Relaxed structures: Cmcm InPO4(011) on I4/mmm Sr4As2O(001)

2 cells of InPO4(011) on 5 of Sr4As2O(001), with [100] along [2-10]; the film is strained by +3.6% and +1.5% in the plane and −1.4% along its normal. The learned potential PET-MAD placed the film on the substrate, for up to three pairs of terminations. DFT then relaxed up to 6 Å on each side of the interface, with the rest of the substrate held and the rest of the film rigid, and the same atoms of each slab alone.

The interface (30 As, 28 In, 127 O, 28 P and 60 Sr atoms), relaxed in r2SCAN+rVV10:
273
Lattice="4.8388 9.6777 0 -9.6777 4.8388 0 0 0 56" pbc="T T F"
Sr 0.001 0.007 7.421
Sr -4.838 4.846 7.421
Sr 0.001 4.846 7.421
Sr -4.838 9.684 7.421
Sr 0.001 9.684 7.421
As -2.423 2.415 7.954
As -7.262 7.254 7.954
As -2.423 7.254 7.954
As 2.415 7.254 7.954
As -2.423 12.093 7.954
O -4.839 4.838 10.025
O 0 4.838 10.025
O -4.839 9.676 10.025
O 0 9.676 10.025
O 4.839 9.676 10.025
Sr -4.842 2.42 10.153
Sr -0.003 2.42 10.153
Sr -7.26 4.838 10.151
Sr -2.421 4.838 10.151
Sr 2.418 4.838 10.151
Sr -4.842 7.259 10.153
Sr -0.003 7.259 10.153
Sr -2.421 9.677 10.151
Sr 2.418 9.677 10.151
Sr -4.841 12.098 10.153
As -2.419 2.419 12.409
As -7.258 7.258 12.409
As -2.419 7.258 12.409
As 2.419 7.258 12.409
As -2.419 12.097 12.409
Sr 0 0 13.019
Sr -4.839 4.839 13.019
Sr 0 4.839 13.019
Sr -4.839 9.678 13.019
Sr 0 9.678 13.019
Sr -2.419 2.419 15.521
Sr -7.258 7.258 15.521
Sr -2.419 7.258 15.521
Sr 2.419 7.258 15.521
Sr -2.419 12.097 15.521
As 0 0 16.131
As -4.839 4.839 16.131
As 0 4.839 16.131
As -4.839 9.678 16.131
As 0 9.678 16.131
Sr -4.839 2.419 18.346
O -2.419 2.419 18.346
Sr 0 2.419 18.346
Sr -7.258 4.839 18.346
Sr -2.419 4.839 18.346
Sr 2.419 4.839 18.346
O -7.258 7.258 18.346
Sr -4.839 7.258 18.346
O -2.419 7.258 18.346
Sr 0 7.258 18.346
O 2.419 7.258 18.346
Sr -2.419 9.678 18.346
Sr 2.419 9.678 18.346
Sr -4.839 12.097 18.346
O -2.419 12.097 18.346
As 0 0 20.561
As -4.839 4.839 20.561
As 0 4.839 20.561
As -4.839 9.678 20.561
As 0 9.678 20.561
Sr -2.419 2.419 21.17
Sr -7.258 7.258 21.17
Sr -2.419 7.258 21.17
Sr 2.419 7.258 21.17
Sr -2.419 12.097 21.17
Sr 0 0 23.672
Sr -4.839 4.839 23.672
Sr 0 4.839 23.672
Sr -4.839 9.678 23.672
Sr 0 9.678 23.672
As -2.419 2.419 24.282
As -7.258 7.258 24.282
As -2.419 7.258 24.282
As 2.419 7.258 24.282
As -2.419 12.097 24.282
O -4.854 9.684 26.105
O 4.834 9.668 26.212
Sr -0.001 7.253 26.321
Sr 2.432 9.617 26.304
Sr -4.809 2.418 26.416
Sr -2.418 4.894 26.39
O -0.022 9.716 26.4
Sr -0.026 2.388 26.531
O 0.017 4.789 26.474
Sr -7.298 4.871 26.506
Sr -2.483 9.689 26.547
Sr -4.914 12.061 26.535
O -4.852 4.823 26.551
Sr -4.811 7.315 26.578
Sr -7.206 9.676 26.652
As -2.347 7.282 28.382
As 2.284 7.268 28.497
As -2.335 2.261 28.675
As -2.664 12.448 28.821
As -7.057 7.045 29.093
Sr 0.326 9.488 29.078
Sr -4.751 4.743 29.243
Sr -0.235 5.125 29.206
Sr 4.27 9.438 29.555
O 0.245 3.836 31.042
O -3.108 4.143 31.035
O 0.166 11.193 31.029
Sr -3.268 8.471 31.084
O -1.722 6.198 31.293
O -4.257 6.254 31.272
O -0.563 8.798 31.264
O 2.403 9.535 31.26
In -3.266 12.414 31.345
In -2.642 2.145 31.508
O -2.19 10.59 31.485
In -6.582 6.998 31.679
P -3.018 5.471 31.768
P -0.731 10.256 31.823
O -5.43 12.803 31.772
P 2.933 8.553 32.345
P 0.38 3.641 32.516
In -0.24 7.081 32.494
O 1.876 7.409 32.661
O -0.812 2.718 32.979
O -7.984 7.859 32.986
O 0.324 5.067 33.218
O -6.207 5.429 33.311
O -2.978 5.357 33.272
O -4.923 7.934 33.316
O -0.484 10.228 33.31
O -2.423 12.805 33.319
O -8.704 5.176 33.446
O -3.62 2.636 33.477
O -6.182 10.088 33.516
O -3.692 10.129 33.479
O -1.919 7.882 33.561
O 3.075 9.331 33.63
P -7.393 4.591 33.921
P -4.928 9.369 33.992
In -0.71 1.209 34.541
In -4.433 6.047 34.519
In 1.834 5.98 34.499
In -1.974 10.942 34.547
O -0.015 7.087 34.886
P -3.601 2.657 34.993
P -1.442 7.669 35.005
O -7.209 4.484 35.422
O -4.821 9.2 35.504
O -2.335 2.037 35.583
O -3.715 4.137 35.569
O -0.008 11.554 35.597
O -2.447 6.725 35.706
O -1.394 9.037 35.734
O 3.155 6.922 35.943
O 0.732 2.096 35.951
O 1.891 4.384 35.969
O 4.319 9.222 36.015
O -0.595 4.256 36.111
O -5.55 6.638 36.112
O 1.767 8.99 36.139
O -3.14 11.515 36.116
P 0.674 3.552 36.54
P 3.094 8.391 36.54
In -8.362 5.046 37.073
In -2.311 5.05 37.073
In -5.942 9.885 37.073
In 0.108 9.889 37.073
P -5.306 6.544 37.613
P -2.887 11.383 37.613
O 0.911 3.429 38.038
O -3.989 5.922 38.034
O 3.331 8.268 38.038
O -1.57 10.761 38.034
O -6.488 5.67 38.178
O -5.378 8.007 38.194
O -4.068 10.509 38.178
O -2.959 12.846 38.194
O -2.158 3.409 38.518
O -0.833 5.91 38.501
O 0.262 8.248 38.518
O 1.586 10.749 38.501
O 0.138 0.799 38.657
O -4.648 3.153 38.652
O 2.558 5.638 38.657
O -2.229 7.992 38.652
P -3.334 2.532 39.084
P -0.914 7.37 39.084
In -6.319 4.03 39.617
In -0.273 4.026 39.617
In -3.9 8.869 39.617
In 2.147 8.865 39.617
P -9.315 5.524 40.157
P -6.895 10.363 40.157
O -3.097 2.409 40.582
O -7.997 4.902 40.579
O -0.678 7.248 40.582
O -5.578 9.741 40.579
O 0.291 2.148 40.738
O 1.601 4.65 40.723
O 2.71 6.987 40.738
O 4.021 9.489 40.723
O -4.841 4.89 41.045
O -2.422 9.729 41.045
O -3.747 7.228 41.062
O -1.327 12.067 41.062
O -1.451 4.618 41.201
O -6.237 6.972 41.196
O 0.969 9.456 41.201
O -3.818 11.811 41.196
P -4.923 6.35 41.628
P -2.503 11.189 41.628
In -4.281 3.006 42.161
In -7.908 7.848 42.161
In -1.862 7.845 42.161
In -5.489 12.687 42.161
P -1.226 4.504 42.701
P 1.193 9.343 42.701
O 0.078 3.855 43.121
O -4.686 6.228 43.126
O 2.498 8.694 43.121
O -2.266 11.066 43.126
O -2.418 3.657 43.304
O -1.268 5.965 43.305
O 0.001 8.496 43.304
O 1.151 10.804 43.305
O -6.495 8.744 43.548
O -4.076 13.583 43.548
O -7.783 6.184 43.554
O -5.364 11.023 43.554
O -5.479 3.605 43.705
O -3.059 8.444 43.705
O -0.607 1.168 43.818
O 1.812 6.007 43.818
P -8.967 5.351 44.171
P -6.548 10.19 44.171
In -5.947 6.867 44.622
In -3.527 11.706 44.622
In -2.252 1.994 44.84
In 0.167 6.833 44.84
P -5.269 3.502 45.197
P -2.85 8.341 45.197
O -8.696 5.211 45.647
O -6.277 10.05 45.647
O -3.992 2.86 45.693
O -1.573 7.699 45.693
O -5.343 4.964 45.762
O -4.067 7.528 45.764
O -2.924 9.803 45.762
O -1.647 12.367 45.764
O -7.013 7.398 46.232
O -4.594 12.236 46.232
O -0.929 2.892 46.407
O 0.242 5.232 46.406
O 1.49 7.731 46.407
O 2.661 10.07 46.406
O -2.256 5.015 46.772
O 0.163 9.854 46.772
P -0.878 4.329 47.137
In -4.025 5.907 47.125
P 1.541 9.168 47.137
In -1.606 10.746 47.125
In -0.097 0.905 47.333
In 2.322 5.744 47.333
P -6.932 7.352 47.767
P -4.513 12.191 47.767
O -5.571 6.672 48.217
O -3.152 11.511 48.217
O -8.106 6.525 48.301
O -6.983 8.783 48.308
O -5.686 11.364 48.301
O -4.564 13.622 48.308
O -0.588 4.188 48.57
O 1.831 9.027 48.57

The strained slab of Cmcm InPO4(011) alone (28 In, 112 O and 28 P atoms), relaxed in r2SCAN+rVV10:
168
Lattice="4.8388 9.6777 0 -9.6777 4.8388 0 0 0 32" pbc="T T F"
O -0.369 11.148 6.965
O -0.033 3.781 7.285
O -2.178 6.096 7.303
O -3.502 3.954 7.379
O -4.711 6.162 7.447
O -1.156 8.777 7.388
O -2.779 10.754 7.495
O 2.164 9.796 7.842
P -1.325 10.246 7.766
P -3.404 5.395 7.893
In -3.571 2.021 8.07
O 3.887 7.955 8.191
In -0.614 6.972 8.343
In -6.218 6.942 8.552
P 0.363 3.694 8.697
In -4.081 11.827 8.661
P 2.656 8.718 8.825
O -7.825 8.034 8.942
O 1.538 7.639 9.108
O 0.389 5.207 9.327
O -0.901 10.448 9.257
O -3.263 5.434 9.425
O -0.562 2.854 9.605
O -6.151 5.287 9.901
O -4.917 7.936 9.924
O -2.566 12.735 9.88
O -3.789 2.702 10.001
O -8.653 5.206 9.964
O -1.565 7.686 10.036
O -6.177 10.153 10.013
O -3.74 10.199 9.999
O 3.041 9.357 10.139
P -7.405 4.523 10.465
P -4.965 9.38 10.521
In 1.687 6.06 10.849
In -0.672 1.256 10.959
In -1.851 10.848 11.019
In -4.29 5.984 11.058
P -3.626 2.643 11.5
P -1.274 7.536 11.511
O 0.048 6.886 11.861
O -2.351 2.011 11.997
O -7.198 4.414 11.959
O -4.786 9.227 12.011
O -3.715 4.109 12.081
O -2.449 6.69 12.132
O -1.313 8.984 12.125
O -0.019 11.505 12.072
O 0.764 2.075 12.433
O 1.86 4.392 12.4
O 3.135 6.92 12.388
O 4.323 9.216 12.483
O -0.633 4.175 12.601
O -5.514 6.617 12.576
O 1.78 9.013 12.628
O -3.079 11.456 12.574
P 0.678 3.538 13.013
P 3.097 8.377 13.013
In -8.358 5.032 13.546
In -2.308 5.036 13.546
In -5.939 9.871 13.546
In 0.112 9.875 13.546
P -5.303 6.53 14.086
P -2.884 11.369 14.086
O 0.915 3.415 14.511
O -3.985 5.908 14.507
O 3.334 8.254 14.511
O -1.566 10.747 14.507
O -6.484 5.656 14.651
O -5.375 7.993 14.667
O -4.065 10.495 14.651
O -2.956 12.832 14.667
O -2.154 3.395 14.991
O -0.83 5.896 14.974
O 0.265 8.234 14.991
O 1.59 10.735 14.974
O 0.142 0.785 15.13
O -4.645 3.139 15.125
O 2.561 5.624 15.13
O -2.225 7.978 15.125
P -3.33 2.518 15.557
P -0.911 7.357 15.557
In -6.316 4.016 16.09
In -0.269 4.012 16.09
In -3.897 8.855 16.09
In 2.15 8.851 16.09
P -9.311 5.51 16.63
P -6.892 10.349 16.63
O -3.093 2.395 17.055
O -7.994 4.888 17.052
O -0.674 7.234 17.055
O -5.574 9.727 17.052
O 0.294 2.134 17.211
O 1.605 4.636 17.195
O 2.714 6.973 17.211
O 4.024 9.475 17.195
O -4.838 4.876 17.518
O -3.743 7.214 17.535
O -2.418 9.715 17.518
O -1.324 12.053 17.535
O -1.447 4.604 17.674
O -6.234 6.958 17.669
O 0.972 9.443 17.674
O -3.814 11.797 17.669
P -4.919 6.336 18.101
P -2.5 11.175 18.101
In -4.278 2.992 18.634
In -7.905 7.835 18.634
In -1.858 7.831 18.634
In -5.485 12.673 18.634
P -1.222 4.49 19.174
P 1.197 9.329 19.174
O 0.082 3.841 19.594
O -4.682 6.214 19.599
O 2.501 8.68 19.594
O -2.263 11.053 19.599
O -2.415 3.643 19.777
O -1.265 5.951 19.778
O 0.004 8.482 19.777
O 1.154 10.79 19.778
O -7.779 6.171 20.027
O -6.492 8.73 20.021
O -5.36 11.009 20.027
O -4.072 13.569 20.021
O -5.475 3.591 20.177
O -3.056 8.43 20.177
O -0.604 1.154 20.291
O 1.816 5.993 20.291
P -8.964 5.338 20.644
P -6.544 10.176 20.644
In -5.943 6.853 21.095
In -3.524 11.692 21.095
In -2.249 1.98 21.313
In 0.171 6.819 21.313
P -5.266 3.489 21.67
P -2.846 8.328 21.67
O -8.693 5.197 22.12
O -6.273 10.036 22.12
O -3.989 2.846 22.166
O -5.34 4.95 22.235
O -4.063 7.514 22.236
O -1.569 7.685 22.166
O -2.92 9.789 22.235
O -1.644 12.353 22.236
O -7.01 7.384 22.704
O -4.59 12.223 22.704
O -0.926 2.878 22.88
O 0.245 5.218 22.878
O 1.494 7.717 22.88
O 2.664 10.056 22.878
O -2.252 5.002 23.245
O 0.167 9.84 23.245
P -0.875 4.315 23.61
In -4.022 5.893 23.598
P 1.545 9.154 23.61
In -1.602 10.732 23.598
In -0.093 0.892 23.805
In 2.326 5.73 23.805
P -6.929 7.338 24.24
P -4.509 12.177 24.24
O -5.567 6.658 24.69
O -3.148 11.497 24.69
O -8.102 6.511 24.774
O -6.979 8.769 24.78
O -5.683 11.35 24.774
O -4.56 13.608 24.78
O -0.585 4.174 25.043
O 1.835 9.013 25.043
